Relaxed point defects in La3P2N (Pnma)

Each is one defect in a periodic cell, named by the atoms that it adds and removes. Nearby atoms may have rearranged, and its site needn't be the most stable one. Unless it was free, the lattice is the bulk crystal's, which may come from another functional.

One N vacancy (La36N11P24, charge +3), relaxed in r2SCAN:
71
Lattice="11.6893 0 0 0 12.6275 0 0 0 12.6751" pbc="T T T"
P 7.834 1.054 0.111
P 3.648 3.032 0.12
P 7.903 5.256 0.107
P 7.898 9.48 0.105
P 3.648 11.702 0.122
La 1.339 1.054 0.696
La 1.491 5.277 1.014
La 1.495 9.454 1.012
La 5.329 1.052 1.611
La 5.068 5.277 1.72
La 5.075 9.455 1.719
P 0.067 3.085 2.424
La 8.63 3.162 2.405
La 8.582 7.367 2.395
P 11.629 7.366 2.424
P 0.071 11.649 2.426
La 8.631 11.573 2.401
N 2.935 5.305 2.728
N 2.937 9.43 2.727
N 8.782 1.053 3.621
N 8.778 5.238 3.633
N 8.78 9.497 3.631
P 5.742 3.127 3.856
P 5.79 7.367 3.902
P 5.748 11.606 3.852
La 2.723 3.409 4.023
La 2.718 7.369 3.968
La 2.726 11.325 4.019
La 10.929 1.052 4.633
La 10.873 5.266 4.638
La 10.875 9.461 4.632
La 7.349 1.052 5.297
La 7.318 5.248 5.299
La 7.322 9.487 5.299
P 2.096 1.052 6.105
P 2.077 5.249 6.24
P 2.082 9.484 6.245
P 9.605 7.368 6.417
P 9.646 3.152 6.453
P 9.645 11.581 6.451
La 4.351 7.367 7.349
La 4.356 3.143 7.359
La 4.357 11.59 7.359
La 0.805 3.139 8.101
La 0.771 7.366 8.083
La 0.805 11.594 8.1
La 8.943 1.052 8.722
La 8.954 5.279 8.691
La 8.951 9.454 8.69
P 5.911 1.054 8.763
P 5.883 5.266 8.753
P 5.884 9.468 8.755
N 2.89 7.364 9.042
N 2.924 3.135 9.063
N 2.925 11.599 9.063
N 8.758 7.368 9.944
N 8.717 3.149 9.967
N 8.717 11.586 9.968
P 0.05 5.25 10.236
P 0.054 9.482 10.235
La 3.194 1.051 10.297
La 3.109 5.285 10.276
La 3.11 9.443 10.273
P 0.107 1.052 10.438
La 6.623 3.191 10.896
La 6.644 7.363 10.939
La 6.622 11.541 10.897
La 10.183 7.367 11.636
La 10.123 3.215 11.658
La 10.125 11.512 11.657
P 3.794 7.366 12.542

One P vacancy (La36N12P23, charge +3), relaxed in r2SCAN:
71
Lattice="11.6893 0 0 0 12.6275 0 0 0 12.6751" pbc="T T T"
P 7.903 1.054 0.115
P 7.91 5.259 0.1
P 7.904 9.475 0.102
La 1.479 5.281 0.957
La 1.479 9.454 0.953
La 1.507 1.057 1.063
La 5.082 5.274 1.685
La 5.082 9.452 1.68
La 5.017 1.054 1.793
La 8.548 3.193 2.388
P 11.624 3.189 2.389
La 8.583 7.369 2.392
P 11.65 7.366 2.399
La 8.551 11.546 2.386
P 11.625 11.548 2.388
N 2.944 5.276 2.669
N 2.941 9.459 2.667
N 2.891 1.049 2.816
N 8.792 1.054 3.632
N 8.779 5.267 3.628
N 8.778 9.472 3.632
La 2.733 3.314 3.843
La 2.731 7.367 3.903
P 5.786 7.364 3.909
La 2.732 11.414 3.851
P 5.768 3.156 3.965
P 5.771 11.573 3.961
La 10.81 1.056 4.502
La 10.903 5.262 4.609
La 10.902 9.476 4.607
La 7.329 1.055 5.347
La 7.363 5.275 5.311
La 7.358 9.45 5.311
P 2.058 5.176 6.217
P 2.065 9.549 6.23
P 9.697 3.134 6.438
P 9.708 11.607 6.436
P 9.643 7.368 6.456
La 4.347 7.364 7.335
La 4.436 3.281 7.368
La 4.434 11.46 7.37
La 0.783 7.359 8.062
La 0.683 3.295 8.248
La 0.683 11.437 8.249
P 5.905 1.056 8.665
La 8.983 1.052 8.711
La 8.949 5.273 8.74
La 8.945 9.459 8.736
P 5.883 5.276 8.792
P 5.883 9.457 8.784
N 2.865 3.064 8.92
N 2.865 11.667 8.925
N 2.908 7.364 9.02
N 8.768 3.166 9.968
N 8.751 7.369 9.977
N 8.768 11.565 9.967
P 0.071 1.053 10.233
La 3.142 1.051 10.265
P 0.094 5.28 10.295
La 3.155 5.286 10.287
P 0.096 9.447 10.294
La 3.158 9.441 10.287
La 6.655 3.129 10.96
La 6.645 7.366 10.98
La 6.654 11.599 10.959
La 10.166 3.134 11.684
La 10.16 7.364 11.688
La 10.165 11.595 11.684
P 3.781 7.362 12.533
P 3.78 3.16 12.576
P 3.785 11.568 12.577

One P vacancy (La36N12P23, charge +1), loosely relaxed in r2SCAN:
71
Lattice="11.6893 0 0 0 12.6275 0 0 0 12.6751" pbc="T T T"
P 7.904 1.055 0.113
P 7.913 5.265 0.108
P 7.916 9.467 0.105
La 1.505 1.052 1.042
La 1.505 5.275 1.003
La 1.506 9.449 0.994
La 5.068 5.275 1.706
La 5.066 9.455 1.71
La 5.036 1.053 1.75
La 8.567 3.175 2.391
P 11.642 3.17 2.408
La 8.59 7.368 2.395
P 11.654 7.369 2.421
La 8.567 11.568 2.39
P 11.644 11.556 2.399
N 2.951 5.262 2.698
N 2.946 9.472 2.693
N 2.916 1.048 2.757
N 8.8 1.054 3.636
N 8.786 5.265 3.632
N 8.786 9.472 3.629
La 2.748 3.229 3.901
P 5.794 3.16 3.914
La 2.734 7.365 3.946
P 5.791 7.367 3.911
La 2.744 11.497 3.908
P 5.789 11.571 3.916
La 10.859 1.05 4.554
La 10.906 5.256 4.608
La 10.906 9.484 4.61
La 7.338 1.049 5.324
La 7.351 5.267 5.31
La 7.358 9.464 5.309
P 2.064 5.218 6.227
P 2.064 9.507 6.229
P 9.625 3.154 6.438
P 9.642 7.366 6.448
P 9.622 11.59 6.442
La 4.352 7.363 7.345
La 4.38 3.212 7.372
La 4.383 11.523 7.359
La 0.794 7.367 8.047
La 0.742 3.208 8.133
La 0.752 11.513 8.141
P 5.89 1.052 8.741
La 8.957 1.052 8.719
La 8.941 5.266 8.726
La 8.943 9.47 8.728
P 5.88 5.264 8.771
P 5.875 9.471 8.771
N 2.877 3.112 8.99
N 2.91 7.365 9.032
N 2.885 11.622 8.987
N 8.751 3.164 9.972
N 8.748 7.364 9.975
N 8.753 11.571 9.968
P 0.048 1.053 10.238
P 0.07 5.262 10.243
P 0.063 9.472 10.249
La 3.117 1.051 10.278
La 3.13 5.279 10.287
La 3.129 9.446 10.283
La 6.641 3.147 10.957
La 6.639 7.364 10.966
La 6.643 11.587 10.957
La 10.176 3.151 11.661
La 10.179 7.365 11.657
La 10.173 11.586 11.664
P 3.784 7.367 12.538
P 3.777 3.164 12.571
P 3.786 11.567 12.567

One P vacancy (La36N12P23, charge +2, atomic moments summing to 0.2 μB), relaxed in r2SCAN:
71
Lattice="11.6893 0 0 0 12.6275 0 0 0 12.6751" pbc="T T T"
P 7.908 1.054 0.109
P 7.911 5.26 0.104
P 7.906 9.472 0.103
La 1.505 1.055 1.048
La 1.491 5.271 0.979
La 1.49 9.462 0.976
La 5.076 5.27 1.698
La 5.075 9.461 1.7
La 5.029 1.054 1.768
La 8.561 3.182 2.391
P 11.634 3.176 2.405
La 8.585 7.368 2.39
P 11.652 7.366 2.404
La 8.559 11.556 2.387
P 11.633 11.557 2.402
N 2.944 5.265 2.683
N 2.94 9.47 2.681
N 2.909 1.051 2.773
N 8.791 1.052 3.634
N 8.781 5.267 3.628
N 8.781 9.469 3.63
P 5.781 3.158 3.938
La 2.74 3.267 3.876
La 2.733 7.366 3.92
P 5.788 7.364 3.908
La 2.741 11.464 3.878
P 5.783 11.572 3.937
La 10.832 1.053 4.542
La 10.899 5.26 4.609
La 10.9 9.473 4.607
La 7.332 1.054 5.332
La 7.357 5.269 5.311
La 7.356 9.459 5.311
P 2.063 5.205 6.224
P 2.066 9.525 6.23
P 9.655 3.145 6.439
P 9.66 11.591 6.439
P 9.642 7.367 6.454
La 4.348 7.366 7.344
La 4.404 3.238 7.372
La 4.404 11.498 7.367
La 0.789 7.364 8.059
La 0.721 3.246 8.184
La 0.722 11.483 8.185
La 8.969 1.049 8.714
P 5.896 1.054 8.708
La 8.946 5.266 8.73
La 8.946 9.466 8.731
P 5.88 5.27 8.781
P 5.88 9.464 8.777
N 2.877 3.092 8.966
N 2.91 7.365 9.031
N 2.878 11.644 8.964
N 8.762 3.163 9.968
N 8.751 7.366 9.973
N 8.759 11.567 9.97
P 0.061 1.053 10.235
La 3.134 1.052 10.282
P 0.08 5.269 10.266
La 3.139 5.282 10.286
La 3.14 9.449 10.282
P 0.078 9.463 10.268
La 6.649 3.138 10.954
La 6.645 7.365 10.97
La 6.645 11.592 10.956
La 10.173 3.143 11.671
La 10.172 7.363 11.666
La 10.172 11.588 11.672
P 3.777 7.366 12.542
P 3.783 3.162 12.574
P 3.787 11.568 12.572

One La vacancy (La35N12P24, charge -3), relaxed in r2SCAN:
71
Lattice="11.6893 0 0 0 12.6275 0 0 0 12.6751" pbc="T T T"
P 7.994 1.057 0.076
P 7.938 5.282 0.107
P 7.939 9.456 0.104
La 1.469 5.163 1.022
La 1.467 9.576 1.021
La 4.886 1.058 1.67
La 5.041 5.278 1.723
La 5.04 9.468 1.725
La 8.543 3.187 2.388
La 8.566 7.373 2.403
P 11.648 7.371 2.384
La 8.54 11.558 2.382
P 11.526 3.247 2.485
P 11.522 11.494 2.485
N 2.922 5.261 2.661
N 2.921 9.474 2.66
N 3.132 1.054 2.94
N 8.766 1.055 3.603
N 8.757 5.306 3.652
N 8.759 9.439 3.652
La 2.675 3.061 3.892
P 5.812 3.184 3.923
La 2.706 7.37 3.9
P 5.811 11.554 3.931
La 2.675 11.68 3.891
P 5.773 7.369 3.952
La 10.912 1.058 4.466
La 10.887 5.251 4.595
La 10.888 9.486 4.594
La 7.351 1.058 5.285
La 7.331 5.259 5.333
La 7.334 9.483 5.335
P 2.027 1.054 6.226
P 2.075 5.281 6.245
P 2.079 9.456 6.245
P 9.597 3.162 6.448
P 9.6 11.581 6.445
P 9.659 7.371 6.497
La 4.336 7.373 7.344
La 4.315 3.129 7.391
La 4.316 11.613 7.389
La 0.778 3.157 8.038
La 0.78 11.581 8.038
La 0.803 7.369 8.063
La 8.953 1.055 8.715
P 5.901 5.256 8.745
P 5.902 9.486 8.747
P 5.869 1.057 8.808
La 8.974 5.248 8.752
La 8.977 9.491 8.751
N 2.923 7.367 9.037
N 2.873 3.12 9.061
N 2.874 11.618 9.06
N 8.805 3.168 9.985
N 8.755 7.37 9.991
N 8.805 11.568 9.985
P 11.678 1.056 10.078
P 0.064 5.259 10.273
La 3.134 5.266 10.292
P 0.064 9.48 10.273
La 3.134 9.474 10.288
La 3.01 1.056 10.419
La 6.67 3.147 10.976
La 6.646 7.366 10.953
La 6.672 11.593 10.979
La 10.251 3.096 11.667
La 10.193 7.366 11.674
La 10.25 11.638 11.668
P 3.978 3.286 12.468
P 3.801 7.37 12.541
P 3.979 11.451 12.468

One interstitial N atom (La36N13P24, charge +1), loosely relaxed in r2SCAN:
73
Lattice="11.6893 0 0 0 12.6275 0 0 0 12.6751" pbc="T T T"
P 7.91 1.063 0.086
P 7.913 5.264 0.086
P 7.916 9.459 0.086
La 1.489 0.955 1.001
La 1.505 5.266 0.99
La 1.487 9.578 0.999
N 11.306 11.545 1.199
La 5.09 1.036 1.658
La 5.055 5.26 1.703
La 5.078 9.479 1.66
La 8.594 3.145 2.367
P 11.656 3.091 2.398
La 8.597 7.376 2.364
P 11.659 7.419 2.394
La 8.75 11.578 2.354
N 2.976 1 2.662
N 2.937 5.264 2.672
N 2.971 9.53 2.67
P 0.039 11.6 2.794
N 8.831 1.066 3.632
N 8.817 5.262 3.609
N 8.837 9.463 3.627
P 5.872 11.576 3.809
La 2.743 3.135 3.882
P 5.811 3.152 3.874
La 2.736 7.388 3.883
P 5.807 7.369 3.874
La 2.868 11.576 3.989
La 10.933 5.267 4.556
La 10.876 1.138 4.749
La 10.884 9.387 4.734
La 7.33 1.03 5.259
La 7.358 5.257 5.272
La 7.333 9.482 5.251
P 2.081 1.051 6.204
P 2.064 5.258 6.183
P 2.077 9.47 6.209
P 9.616 3.197 6.441
P 9.62 7.344 6.446
P 9.636 11.578 6.443
La 4.349 3.168 7.332
La 4.351 7.361 7.325
La 4.36 11.583 7.37
La 0.799 3.178 8.071
La 0.801 7.354 8.069
La 0.805 11.58 8.052
La 8.948 1.037 8.719
P 5.893 1.067 8.736
P 5.895 5.264 8.739
La 8.948 5.266 8.748
P 5.888 9.46 8.732
La 8.944 9.496 8.716
N 2.911 3.175 9.017
N 2.91 7.349 9.014
N 2.916 11.576 9.026
N 8.695 11.576 9.889
N 8.745 3.16 9.961
N 8.743 7.37 9.957
P 0.066 1.065 10.21
P 0.061 5.265 10.245
P 0.072 9.463 10.211
La 3.126 1.063 10.252
La 3.134 5.267 10.268
La 3.126 9.46 10.255
La 6.64 3.161 10.931
La 6.634 7.365 10.926
La 6.656 11.57 10.929
La 10.2 3.151 11.635
La 10.19 7.39 11.633
La 10.242 11.575 11.62
P 3.782 11.573 12.522
P 3.741 3.138 12.575
P 3.745 7.375 12.57

One interstitial N atom (La36N13P24, charge +3), loosely relaxed in r2SCAN:
73
Lattice="11.6893 0 0 0 12.6275 0 0 0 12.6751" pbc="T T T"
P 7.95 1.02 0.066
P 7.907 5.292 0.094
P 8.031 9.468 0.407
La 1.485 1.066 1.036
La 1.497 5.24 1.036
La 1.583 9.464 1.014
La 5.02 1.058 1.732
La 5.02 5.253 1.731
La 5.123 9.467 1.765
N 7.674 9.469 2.152
La 8.565 3.152 2.418
La 8.666 7.02 2.401
P 11.645 7.353 2.435
P 11.636 11.578 2.421
La 8.653 11.92 2.399
P 11.626 3.155 2.454
N 2.928 1.045 2.704
N 2.928 5.255 2.713
N 2.96 9.466 2.726
N 8.63 9.471 3.133
N 8.807 1.163 3.705
N 8.809 5.138 3.698
P 5.794 3.152 3.931
La 2.739 7.363 3.949
La 2.734 11.568 3.943
La 2.744 3.152 3.955
P 5.783 7.294 3.985
P 5.779 11.64 3.979
La 10.904 9.469 4.512
La 10.952 1.087 4.689
La 10.949 5.21 4.69
La 7.242 9.467 5.267
La 7.326 1.08 5.386
La 7.328 5.223 5.382
P 2.057 1.055 6.246
P 2.053 5.241 6.249
P 1.922 9.467 6.157
P 9.494 7.428 6.262
P 9.534 11.516 6.29
P 9.661 3.155 6.558
La 4.312 7.34 7.331
La 4.312 11.593 7.332
La 4.312 3.147 7.371
La 0.794 7.369 8.046
La 0.793 3.149 8.076
La 0.786 11.57 8.051
P 5.901 9.463 8.693
La 8.97 9.466 8.664
P 5.903 1.047 8.78
La 8.955 1.06 8.765
La 8.954 5.227 8.762
P 5.901 5.257 8.778
N 2.885 7.373 9.019
N 2.887 11.557 9.018
N 2.91 3.152 9.072
N 8.723 3.159 9.993
N 8.723 7.451 10.016
N 8.725 11.475 10.017
P 0.008 1.052 10.25
P 0.013 5.254 10.242
P 0.044 9.464 10.218
La 3.087 1.036 10.292
La 3.093 5.265 10.295
La 3.095 9.465 10.284
La 6.591 3.15 10.936
La 6.588 7.336 10.879
La 6.59 11.591 10.879
La 10.252 7.36 11.631
La 10.255 11.566 11.641
La 10.18 3.155 11.683
P 3.769 3.145 12.56
P 3.806 7.366 12.557
P 3.813 11.564 12.558

One interstitial N atom (La36N13P24, charge -1), loosely relaxed in r2SCAN:
73
Lattice="11.6893 0 0 0 12.6275 0 0 0 12.6751" pbc="T T T"
P 7.924 1.069 0.079
P 7.922 5.263 0.092
P 7.925 9.456 0.082
La 1.521 5.267 1.008
La 1.388 0.921 1.059
La 1.388 9.61 1.061
N 11.335 11.58 1.1
La 5.04 1.039 1.669
La 5.065 5.263 1.691
La 5.041 9.488 1.669
La 8.789 11.578 2.326
La 8.597 3.148 2.361
P 11.651 3.142 2.417
La 8.594 7.38 2.366
P 11.65 7.383 2.416
N 2.985 1.042 2.688
N 2.966 5.261 2.672
N 2.986 9.484 2.688
P 0.069 11.576 2.776
N 8.844 1.056 3.615
N 8.803 5.261 3.611
N 8.846 9.472 3.616
P 5.856 11.574 3.829
La 2.753 3.126 3.895
P 5.82 3.152 3.878
La 2.755 7.4 3.892
P 5.821 7.369 3.881
La 2.821 11.578 3.97
La 10.916 5.264 4.581
La 10.909 1.111 4.713
La 10.912 9.414 4.714
La 7.356 1.025 5.245
La 7.358 9.497 5.245
La 7.362 5.261 5.283
P 2.086 1.055 6.223
P 2.069 5.263 6.189
P 2.085 9.47 6.221
P 9.621 3.183 6.445
P 9.612 7.343 6.44
P 9.645 11.576 6.446
La 4.343 3.16 7.336
La 4.343 7.364 7.335
La 4.364 11.576 7.385
La 0.802 3.178 8.058
La 0.801 7.353 8.057
La 0.807 11.577 8.054
La 8.932 1.033 8.706
P 5.88 1.074 8.749
P 5.896 5.263 8.741
La 8.953 5.265 8.717
La 8.931 9.493 8.705
P 5.88 9.449 8.75
N 2.911 3.168 9.019
N 2.909 7.356 9.018
N 2.91 11.575 9.036
N 8.682 11.577 9.862
N 8.744 3.165 9.955
N 8.743 7.362 9.956
P 0.066 1.077 10.188
P 0.058 5.265 10.239
P 0.066 9.452 10.188
La 3.111 1.064 10.281
La 3.131 5.26 10.268
La 3.113 9.455 10.281
La 6.643 3.153 10.944
La 6.641 7.367 10.945
La 6.674 11.573 10.924
La 10.188 3.145 11.62
La 10.187 7.385 11.62
La 10.272 11.577 11.618
P 3.775 3.162 12.54
P 3.78 7.357 12.538
P 3.749 11.575 12.534

One interstitial N atom (La36N13P24, charge -3), relaxed in r2SCAN:
73
Lattice="11.6893 0 0 0 12.6275 0 0 0 12.6751" pbc="T T T"
P 8.195 1.213 0.013
P 8.19 9.307 0.014
P 7.896 5.259 0.132
La 1.544 1.029 1.034
La 1.527 5.259 1.028
La 1.533 9.495 1.039
N 6.24 11.574 1.086
La 5.144 0.87 1.723
La 5.069 5.261 1.697
La 5.14 9.654 1.718
La 8.316 11.574 2.306
La 8.568 3.159 2.372
P 11.639 3.171 2.423
P 11.639 7.348 2.423
La 8.565 7.366 2.37
P 11.591 11.578 2.392
N 2.927 1.028 2.741
N 2.97 5.26 2.673
N 2.918 9.495 2.741
N 8.725 1.056 3.614
N 8.808 5.26 3.626
N 8.728 9.465 3.615
La 2.764 3.116 3.916
P 5.81 3.167 3.908
La 2.766 7.404 3.915
P 5.812 7.352 3.908
La 2.696 11.573 3.981
P 5.68 11.572 4.306
La 10.851 1.019 4.535
La 10.851 9.505 4.536
La 10.915 5.26 4.591
La 7.352 1.084 5.346
La 7.354 5.26 5.282
La 7.349 9.435 5.345
P 2.036 1.067 6.211
P 2.075 5.264 6.181
P 2.042 9.457 6.212
P 9.63 3.143 6.421
P 9.632 7.38 6.417
P 9.595 11.575 6.484
La 4.351 3.142 7.37
La 4.348 7.382 7.371
La 4.427 11.573 7.395
La 0.781 3.159 8
La 0.78 7.367 8
La 0.799 11.576 7.994
P 5.893 5.262 8.742
La 8.957 5.262 8.67
La 8.92 0.998 8.813
La 8.922 9.527 8.81
P 5.867 1.06 8.851
P 5.869 9.464 8.853
N 2.889 3.178 8.997
N 2.89 7.345 8.999
N 2.878 11.576 9.002
N 8.76 3.223 9.944
N 8.763 7.301 9.943
P 0.036 1.074 10.147
P 0.037 9.452 10.149
N 8.781 11.573 10.058
P 0.091 5.263 10.166
La 3.085 1.031 10.256
La 3.118 5.262 10.26
La 3.083 9.491 10.257
La 6.676 3.159 10.974
La 6.677 7.361 10.975
La 6.664 11.575 11.368
La 10.245 3.178 11.591
La 10.245 7.347 11.591
La 10.297 11.579 11.663
P 3.795 3.144 12.537
P 3.801 7.376 12.537
P 3.366 11.573 12.469

One interstitial N atom (La36N13P24, charge +2, atomic moments summing to 0.6 μB), loosely relaxed in r2SCAN:
73
Lattice="11.6893 0 0 0 12.6275 0 0 0 12.6751" pbc="T T T"
P 7.922 1.044 0.072
P 7.904 5.265 0.085
P 8.075 9.467 0.395
La 1.487 1.066 1.038
La 1.488 5.239 1.038
La 1.587 9.464 1.018
La 5.021 1.056 1.738
La 5.023 5.249 1.737
La 5.147 9.465 1.783
N 7.68 9.468 2.184
La 8.563 3.151 2.402
La 8.637 7.051 2.375
P 11.639 7.35 2.419
P 11.637 11.58 2.415
La 8.635 11.884 2.371
P 11.63 3.152 2.451
N 2.928 1.05 2.708
N 2.928 5.251 2.71
N 2.964 9.464 2.721
N 8.664 9.469 3.174
N 8.799 1.154 3.689
N 8.803 5.147 3.686
P 5.785 3.149 3.928
La 2.722 7.368 3.946
La 2.727 11.561 3.944
La 2.733 3.152 3.967
P 5.77 7.296 3.996
P 5.772 11.633 3.996
La 10.877 9.466 4.49
La 10.936 1.082 4.669
La 10.935 5.223 4.669
La 7.25 9.462 5.236
La 7.331 1.079 5.372
La 7.331 5.223 5.37
P 2.051 1.051 6.247
P 2.052 5.249 6.249
P 1.931 9.465 6.166
P 9.516 7.417 6.298
P 9.536 11.522 6.311
P 9.659 3.153 6.539
La 4.329 7.35 7.342
La 4.326 11.587 7.343
La 4.318 3.151 7.379
La 0.781 7.367 8.045
La 0.777 11.567 8.046
La 0.786 3.151 8.079
P 5.899 9.467 8.724
La 8.96 9.467 8.665
P 5.904 1.038 8.781
La 8.958 1.058 8.761
La 8.959 5.242 8.757
P 5.902 5.269 8.779
N 2.88 7.375 9.013
N 2.881 11.557 9.016
N 2.908 3.153 9.069
N 8.724 3.159 9.977
N 8.73 7.445 10.017
N 8.728 11.485 10.018
P 0.018 1.051 10.248
P 0.02 5.256 10.247
P 0.047 9.467 10.217
La 3.088 1.035 10.288
La 3.092 5.268 10.29
La 3.106 9.464 10.271
La 6.591 3.153 10.93
La 6.604 7.339 10.907
La 6.603 11.59 10.909
La 10.252 7.369 11.64
La 10.253 11.565 11.644
La 10.173 3.152 11.667
P 3.767 3.15 12.566
P 3.815 7.369 12.563
P 3.816 11.558 12.562

One interstitial P atom (La36N12P25, charge +1), relaxed in r2SCAN:
73
Lattice="11.6893 0 0 0 12.6275 0 0 0 12.6751" pbc="T T T"
P 7.888 1.054 0.142
P 7.894 5.274 0.143
P 7.701 9.478 0.072
La 1.88 9.463 0.764
La 1.514 1.06 0.96
La 1.52 5.241 0.96
P 10.826 9.451 1.513
La 5.032 1.051 1.731
La 5.038 5.257 1.729
La 5.174 9.467 1.759
P 11.64 7.554 2.336
P 11.615 11.37 2.325
La 8.549 3.157 2.406
P 11.616 3.155 2.395
La 8.52 7.395 2.436
La 8.511 11.551 2.434
N 2.875 1.005 2.678
N 2.882 5.302 2.679
N 3.027 9.469 2.689
N 8.786 1.026 3.65
N 8.789 5.286 3.65
N 8.659 9.476 3.775
La 2.681 3.152 3.915
P 5.767 3.154 3.921
P 5.774 7.333 3.935
La 2.745 7.415 3.928
La 2.738 11.516 3.927
P 5.765 11.599 3.94
La 10.869 1.064 4.66
La 10.871 5.251 4.658
La 10.78 9.472 4.743
La 7.338 1.06 5.337
La 7.342 5.244 5.336
La 7.203 9.465 5.398
P 2.031 1.063 6.196
P 2.029 5.256 6.193
P 2.026 9.472 6.196
P 9.631 3.155 6.435
P 9.618 7.344 6.47
P 9.624 11.601 6.479
La 4.326 3.166 7.33
La 4.343 7.338 7.313
La 4.341 11.621 7.311
La 0.784 3.162 8.086
La 0.784 7.359 8.061
La 0.785 11.593 8.061
P 5.902 1.075 8.726
P 5.902 5.255 8.727
P 5.892 9.479 8.681
La 8.964 9.477 8.73
La 8.968 1.046 8.764
La 8.969 5.284 8.761
N 2.902 3.162 9.027
N 2.918 7.358 9
N 2.92 11.593 9.002
N 8.749 3.164 9.995
N 8.764 7.382 9.977
N 8.763 11.566 9.976
P 0.082 9.478 10.17
La 3.162 9.479 10.16
P 0.054 1.042 10.302
La 3.13 1.056 10.257
P 0.055 5.283 10.3
La 3.13 5.271 10.255
La 6.648 3.162 10.948
La 6.633 7.363 10.944
La 6.633 11.587 10.943
La 10.181 3.163 11.686
La 10.2 7.448 11.669
La 10.197 11.5 11.668
P 3.837 7.325 12.521
P 3.832 11.611 12.522
P 3.705 3.154 12.598

One interstitial P atom (La36N12P25, charge +3), loosely relaxed in r2SCAN:
73
Lattice="11.6893 0 0 0 12.6275 0 0 0 12.6751" pbc="T T T"
P 7.719 9.474 0.018
P 7.866 1.084 0.108
P 7.873 5.235 0.106
La 1.71 9.475 0.899
La 1.473 1.047 0.992
La 1.473 5.268 0.993
La 4.991 1.076 1.711
La 4.992 5.241 1.712
La 5.141 9.473 1.692
P 10.431 9.473 2.108
La 8.46 7.1 2.326
La 8.465 11.842 2.324
La 8.549 3.158 2.41
P 11.617 3.158 2.429
P 11.6 7.532 2.504
P 11.597 11.411 2.515
N 2.871 1.001 2.701
N 2.874 5.314 2.699
N 2.979 9.472 2.693
N 9.217 9.469 3.272
N 8.768 1.079 3.661
N 8.767 5.236 3.664
La 2.677 3.158 3.945
P 5.753 3.155 3.93
P 5.878 7.392 3.909
P 5.883 11.547 3.904
La 2.786 7.391 3.952
La 2.79 11.553 3.954
La 10.885 1.066 4.696
La 10.884 5.252 4.695
La 11.149 9.472 5.002
La 7.568 9.467 5.151
La 7.309 1.078 5.372
La 7.304 5.228 5.372
P 2.019 1.05 6.223
P 2.019 5.272 6.224
P 2.128 9.472 6.268
P 9.593 7.412 6.409
P 9.597 11.532 6.412
P 9.634 3.158 6.459
La 4.302 3.164 7.335
La 4.36 7.36 7.337
La 4.362 11.586 7.339
La 0.782 3.16 8.123
La 0.808 7.332 8.169
La 0.812 11.617 8.17
P 5.916 1.071 8.71
P 5.915 5.253 8.71
P 5.921 9.473 8.675
La 8.942 9.475 8.749
La 8.979 1.059 8.767
La 8.982 5.266 8.765
N 2.927 7.359 9.042
N 2.931 11.584 9.044
N 2.905 3.161 9.06
N 8.74 3.161 9.984
N 8.756 7.361 9.973
N 8.756 11.58 9.971
La 3.168 9.47 10.231
P 0.058 1.042 10.339
La 3.134 1.063 10.283
P 0.058 5.279 10.336
La 3.136 5.256 10.286
P 0.079 9.475 10.276
La 6.62 3.163 10.894
La 6.603 7.365 10.906
La 6.603 11.578 10.904
La 10.17 3.16 11.691
La 10.149 7.435 11.679
La 10.148 11.51 11.679
P 3.664 3.157 12.626
P 3.772 7.36 12.569
P 3.767 11.582 12.57

One interstitial P atom (La36N12P25, charge -1), loosely relaxed in r2SCAN:
73
Lattice="11.6893 0 0 0 12.6275 0 0 0 12.6751" pbc="T T T"
P 7.938 1.051 0.101
P 7.936 5.272 0.128
P 7.926 9.462 0.136
La 1.431 1.05 1.007
La 1.473 9.472 1.049
La 1.47 5.257 1.051
La 5.019 1.051 1.644
La 5.034 5.27 1.723
La 5.031 9.456 1.723
P 11.602 3.149 2.426
La 8.543 3.158 2.382
La 8.591 7.366 2.409
La 8.545 11.581 2.384
P 11.603 11.576 2.422
P 11.638 7.365 2.46
N 2.922 1.048 2.603
N 2.928 5.295 2.697
N 2.924 9.432 2.7
N 8.652 1.053 3.626
N 8.81 5.279 3.652
N 8.81 9.453 3.651
P 5.844 3.235 3.756
P 5.843 11.495 3.754
La 2.72 3.118 3.921
P 5.794 7.363 3.922
La 2.72 11.609 3.922
La 2.732 7.363 3.965
La 10.743 1.049 4.64
La 10.9 5.235 4.626
La 10.901 9.501 4.626
La 7.123 1.051 5.248
La 7.351 5.245 5.293
La 7.351 9.484 5.289
P 3.785 1.052 5.723
P 1.651 1.048 6.081
P 2.095 5.256 6.271
P 2.096 9.468 6.272
P 9.533 3.163 6.456
P 9.647 7.37 6.473
P 9.539 11.567 6.463
La 4.348 7.368 7.412
La 4.41 3.227 7.459
La 4.409 11.506 7.46
La 0.746 3.195 8.103
La 0.777 7.363 8.054
La 0.749 11.535 8.106
La 8.905 1.054 8.729
La 8.937 5.274 8.742
La 8.931 9.459 8.751
P 5.892 1.051 8.928
P 5.904 5.306 8.863
P 5.901 9.426 8.858
N 2.846 3.122 9.041
N 2.849 11.611 9.045
N 2.884 7.365 9.064
N 8.738 3.173 9.979
N 8.751 7.365 9.997
N 8.739 11.563 9.982
P 0.014 1.053 10.249
La 3.084 1.052 10.314
P 0.035 5.273 10.259
La 3.076 5.275 10.311
P 0.034 9.458 10.258
La 3.076 9.45 10.313
La 6.633 3.158 10.985
La 6.642 7.372 11.007
La 6.632 11.57 10.983
La 10.173 3.16 11.655
La 10.182 7.365 11.67
La 10.177 11.572 11.656
P 3.743 7.361 12.54
P 3.755 3.184 12.553
P 3.755 11.546 12.551
